Relaxed structures: P42/mnm ZnSb2O6(101) on R-3 MgPdF6(01-12)

1 cell of ZnSb2O6(101) on 2 of MgPdF6(01-12), with [010] along [2-1-10]; the film is strained by +4.1% and +2.0% in the plane and −3.0% along its normal. The learned potential PET-MAD placed the film on the substrate, for up to three pairs of terminations. DFT then relaxed up to 6 Å on each side of the interface, with the rest of the substrate held and the rest of the film rigid, and the same atoms of each slab alone.

The interface (72 F, 12 Mg, 60 O, 12 Pd, 20 Sb and 10 Zn atoms), relaxed in r2SCAN+rVV10:
186
Lattice="4.859 0 0 0 10.6173 0 0 0 56" pbc="T T F"
F 4.172 2.333 6.891
F 4.172 7.641 6.891
F 0.878 0.51 8.073
F 1.552 3.158 8.076
F 0.878 5.818 8.073
F 1.552 8.466 8.076
Pd 0.008 2.142 8.607
Pd 0.008 7.451 8.607
Mg 2.35 4.762 8.825
Mg 2.35 10.07 8.825
F 3.323 1.123 9.115
F 4.024 3.791 9.124
F 3.323 6.431 9.115
F 4.024 9.099 9.124
F 0.721 1.931 10.426
F 0.721 7.239 10.426
F 1.63 4.591 10.593
F 1.63 9.9 10.593
F 3.959 0.046 11.729
F 3.959 5.355 11.729
F 3.241 2.742 11.753
F 3.241 8.05 11.753
Mg 0.004 1.725 12.271
Pd 2.421 4.377 12.324
Mg 0.004 7.033 12.271
Pd 2.421 9.686 12.324
F 1.609 0.714 12.849
F 1.609 6.023 12.849
F 0.874 3.404 12.863
F 0.874 8.713 12.863
F 4.123 1.514 14.134
F 3.165 4.155 14.069
F 4.123 6.822 14.134
F 3.165 9.463 14.069
F 1.556 2.265 15.34
F 1.556 7.573 15.34
F 0.82 4.954 15.354
F 0.82 10.263 15.354
Pd 0 1.292 15.888
Mg 2.429 3.946 15.888
Pd 0 6.6 15.888
Mg 2.429 9.255 15.888
F 3.303 0.319 16.436
F 4.039 2.938 16.422
F 3.303 5.628 16.436
F 4.039 8.247 16.422
F 0.736 1.07 17.642
F 0.736 6.378 17.642
F 1.694 3.737 17.706
F 1.694 9.046 17.706
F 3.25 1.869 18.926
F 3.986 4.488 18.912
F 3.25 7.178 18.926
F 3.986 9.797 18.912
Mg 0 0.861 19.46
Pd 2.429 3.515 19.46
Mg 0 6.17 19.46
Pd 2.429 8.824 19.46
F 0.874 2.543 20.008
F 1.609 5.162 19.994
F 0.874 7.851 20.008
F 1.609 10.47 19.994
F 3.165 3.293 21.214
F 3.165 8.602 21.214
F 4.123 0.653 21.279
F 4.123 5.961 21.279
F 1.556 1.403 22.485
F 0.82 4.093 22.499
F 1.556 6.712 22.485
F 0.82 9.402 22.499
Pd 4.854 0.437 23.032
Mg 2.437 3.089 23.038
Pd 0.001 5.74 23.035
Mg 2.444 8.395 23.026
F 4.057 2.08 23.572
F 3.299 4.79 23.591
F 4.075 7.393 23.569
F 3.297 10.085 23.599
F 0.652 0.243 24.803
F 0.665 5.526 24.816
F 1.847 2.819 24.859
F 1.898 7.91 24.869
F 4.01 3.695 26.179
F 4.04 8.906 26.164
F 3.276 1.098 26.513
F 3.217 6.337 26.631
F 1.762 9.808 26.637
Pd 2.422 2.804 26.723
Mg 0.01 5.393 26.715
Pd 2.414 8.057 26.691
Mg 4.847 10.589 26.712
F 1.672 4.507 26.987
F 0.802 1.808 27.162
F 0.803 7.16 27.183
F 4.559 4.573 28.562
F 2.693 8.333 28.605
O 2.589 2.736 28.663
O 0.34 10.164 28.681
Zn 1.282 1.326 29.155
O 0.305 7.301 29.885
Sb 1.129 9.077 30.04
O 4.633 2.041 30.098
Sb 3.581 3.8 30.066
O 2.482 5.379 30.055
O 2.374 0.077 30.189
O 0.157 4.506 31.215
Sb 1.2 6.236 31.293
O 4.689 9.813 31.337
Sb 3.674 0.911 31.444
O 2.635 2.673 31.431
O 2.166 8.047 31.412
O 4.605 6.825 32.59
O 0.255 1.539 32.653
Zn 1.195 3.448 32.741
Zn 3.639 8.699 32.722
O 2.161 5.329 32.808
O 2.691 0.014 32.894
O 4.5 4.079 33.941
O 0.334 9.393 33.966
Sb 1.21 0.601 34.105
Sb 3.637 5.912 34.065
O 2.69 7.676 34.248
O 2.151 2.368 34.254
O 4.579 1.284 35.255
O 0.265 6.594 35.256
Sb 3.634 3.052 35.427
Sb 1.212 8.362 35.425
O 2.76 4.883 35.557
O 2.085 10.195 35.559
O 0.254 3.657 36.648
O 4.588 8.963 36.644
Zn 3.638 0.241 36.778
Zn 1.208 5.549 36.78
O 2.685 2.135 36.913
O 2.16 7.443 36.91
O 0.325 0.91 38.005
O 4.517 6.217 38.005
Sb 1.204 2.739 38.133
Sb 3.639 8.049 38.133
O 2.151 4.505 38.302
O 2.69 9.812 38.296
O 4.579 3.421 39.303
O 0.265 8.731 39.303
Sb 3.634 5.189 39.475
Sb 1.212 10.498 39.473
O 2.085 1.714 39.606
O 2.76 7.02 39.605
O 4.588 0.482 40.692
O 0.254 5.794 40.696
Zn 3.638 2.378 40.826
Zn 1.208 7.686 40.828
O 2.685 4.272 40.961
O 2.16 9.58 40.958
O 0.325 3.047 42.053
O 4.517 8.354 42.053
Sb 1.204 4.875 42.181
Sb 3.639 10.186 42.18
O 2.69 1.332 42.344
O 2.151 6.641 42.35
O 0.265 0.25 43.351
O 4.579 5.557 43.351
Sb 1.212 2.018 43.521
Sb 3.634 7.325 43.523
O 2.07 3.842 43.681
O 2.764 9.161 43.657
O 0.301 7.911 44.669
O 4.546 2.579 44.796
Zn 3.629 4.443 44.844
Zn 1.187 9.844 44.873
O 2.731 6.37 44.983
O 2.147 1.125 45.052
O 0.287 5.207 45.984
Sb 1.251 6.983 46.14
O 4.583 10.457 46.19
O 2.199 8.735 46.288
Sb 3.622 1.669 46.366
O 2.651 3.448 46.626
O 4.765 7.74 47.331
O 0.214 2.401 47.503
Sb 0.989 4.188 47.506
Sb 3.551 9.372 47.534
O 2.126 5.944 47.602
O 2.803 0.571 47.813
Zn 3.781 6.549 48.632
O 4.751 4.901 48.891
O 3.113 8.395 49.092

The strained slab of P42/mnm ZnSb2O6(101) alone (60 O, 20 Sb and 10 Zn atoms), relaxed in r2SCAN+rVV10:
90
Lattice="4.859 0 0 0 10.6173 0 0 0 33.6" pbc="T T F"
O 0.696 10.129 6.516
O 2.318 3.015 6.724
Zn 1.349 1.363 6.99
O 0.373 7.354 7.789
O 4.547 1.976 8.017
Sb 3.409 3.72 8.103
O 2.63 5.499 8.117
Sb 1.114 9.166 8.079
O 2.314 0.187 8.312
O 0.204 4.475 8.963
Sb 1.181 6.252 9.224
O 4.617 9.805 9.31
O 2.14 8.082 9.414
Sb 3.674 0.937 9.482
O 2.711 2.72 9.63
O 4.562 6.794 10.532
O 0.296 1.533 10.636
Zn 3.609 8.705 10.734
Zn 1.174 3.47 10.756
O 2.092 5.347 10.801
O 2.731 0.015 10.956
O 4.475 4.078 11.912
Sb 3.613 5.908 12.042
O 0.337 9.383 11.951
Sb 1.214 0.597 12.108
O 2.68 7.67 12.245
O 2.141 2.362 12.252
O 4.569 1.278 13.252
O 0.255 6.589 13.253
Sb 3.624 3.046 13.425
Sb 1.202 8.356 13.422
O 2.75 4.877 13.555
O 2.075 10.189 13.556
O 0.244 3.651 14.645
O 4.578 8.957 14.642
Zn 3.628 0.236 14.776
Zn 1.198 5.543 14.777
O 2.675 2.13 14.91
O 2.15 7.437 14.908
O 0.315 0.904 16.003
O 4.507 6.212 16.003
Sb 1.194 2.733 16.13
Sb 3.629 8.043 16.13
O 2.141 4.499 16.3
O 2.68 9.806 16.293
O 4.569 3.415 17.3
O 0.255 8.725 17.301
Sb 3.624 5.183 17.473
Sb 1.202 10.492 17.47
O 2.075 1.709 17.604
O 2.75 7.014 17.603
O 4.578 0.476 18.689
O 0.244 5.788 18.693
Zn 3.628 2.372 18.824
Zn 1.198 7.68 18.825
O 2.675 4.266 18.958
O 2.15 9.574 18.956
O 0.315 3.041 20.05
O 4.507 8.348 20.05
Sb 1.194 4.87 20.178
Sb 3.629 10.18 20.178
O 2.68 1.326 20.341
O 2.141 6.636 20.348
O 0.255 0.245 21.349
O 4.569 5.551 21.348
Sb 1.202 2.012 21.518
Sb 3.624 7.32 21.521
O 2.06 3.837 21.678
O 2.754 9.155 21.655
O 0.291 7.905 22.667
O 4.536 2.573 22.794
Zn 3.619 4.438 22.841
Zn 1.177 9.838 22.871
O 2.137 1.119 23.049
O 2.72 6.364 22.98
O 0.277 5.201 23.982
Sb 1.241 6.977 24.137
O 4.573 10.451 24.188
O 2.188 8.729 24.286
Sb 3.612 1.663 24.364
O 2.641 3.442 24.623
O 4.755 7.734 25.329
O 0.204 2.396 25.5
Sb 0.979 4.182 25.503
Sb 3.541 9.366 25.531
O 2.116 5.938 25.6
O 2.793 0.565 25.811
Zn 3.771 6.543 26.63
O 4.741 4.895 26.888
O 3.103 8.389 27.089
